Relaxed structures: Pm-3m MgAu(100) on Fm-3m HfN(100)

1 cell of MgAu(100) on 1 of HfN(100), with [001] along [011]; the film is strained by −1.9% and −1.9% in the plane and +3.1% along its normal. The learned potential PET-MAD placed the film on the substrate, for up to three pairs of terminations. DFT then relaxed up to 6 Å on each side of the interface, with the rest of the substrate held and the rest of the film rigid, and the same atoms of each slab alone.

The interface (4 Au, 6 Hf, 4 Mg and 6 N atoms), relaxed in r2SCAN+rVV10:
20
Lattice="3.192 0 0 0 3.192 0 0 0 38.4" pbc="T T F"
N 0.007 0 6.709
Hf 1.601 1.596 6.91
N 1.6 1.595 9.049
Hf 0.002 3.191 9.07
N 0 0 11.322
Hf 1.596 1.596 11.322
N 1.596 1.596 13.54
Hf 0 0 13.588
N 0 0.001 15.847
Hf 1.596 1.597 15.8
Hf 0 0.001 18.026
N 1.596 1.597 18.075
Mg 1.597 1.597 20.275
Au 0.001 0.002 21.724
Mg 1.597 1.598 23.444
Au 0.002 0.002 25.109
Mg 1.598 1.598 26.765
Au 0.002 0.003 28.429
Mg 1.595 1.597 30.166
Au 3.191 0.001 31.691

The strained slab of Pm-3m MgAu(100) alone (4 Au and 4 Mg atoms), relaxed in r2SCAN+rVV10:
8
Lattice="3.192 0 0 0 3.192 0 0 0 25.6" pbc="T T F"
Mg 1.599 1.602 7.077
Au 0.003 0.006 8.599
Mg 1.6 1.602 10.321
Au 0.004 0.005 11.997
Mg 1.6 1.601 13.64
Au 0.004 0.006 15.304
Mg 1.598 1.6 17.041
Au 0.001 0.004 18.567

The interface (4 Au, 6 Hf, 4 Mg and 6 N atoms), relaxed in r2SCAN+rVV10:
20
Lattice="3.192 0 0 0 3.192 0 0 0 40.32" pbc="T T F"
N 0.007 0 7.429
Hf 1.601 1.596 7.63
N 1.6 1.595 9.768
Hf 0.002 3.191 9.789
N 0 0 12.041
Hf 1.596 1.596 12.041
N 1.594 1.597 14.248
Hf 3.19 0.001 14.317
Hf 1.599 1.595 16.508
N 3.191 0.001 16.651
N 1.586 1.603 18.7
Hf 0.021 3.179 18.904
Au 2.22 1.341 21.307
Mg 0.534 2.982 22.896
Au 2.101 1.402 24.576
Mg 0.504 2.998 26.219
Au 2.099 1.402 27.87
Mg 0.502 3 29.528
Au 2.097 1.403 31.257
Mg 0.499 2.999 32.798

The strained slab of Pm-3m MgAu(100) alone (4 Au and 4 Mg atoms), relaxed in r2SCAN+rVV10:
8
Lattice="3.192 0 0 0 3.192 0 0 0 25.6" pbc="T T F"
Au 2.091 1.405 7.039
Mg 0.495 3.001 8.597
Au 2.092 1.405 10.335
Mg 0.496 3 11.99
Au 2.093 1.404 13.638
Mg 0.496 3.001 15.296
Au 2.091 1.405 17.025
Mg 0.493 3.001 18.566
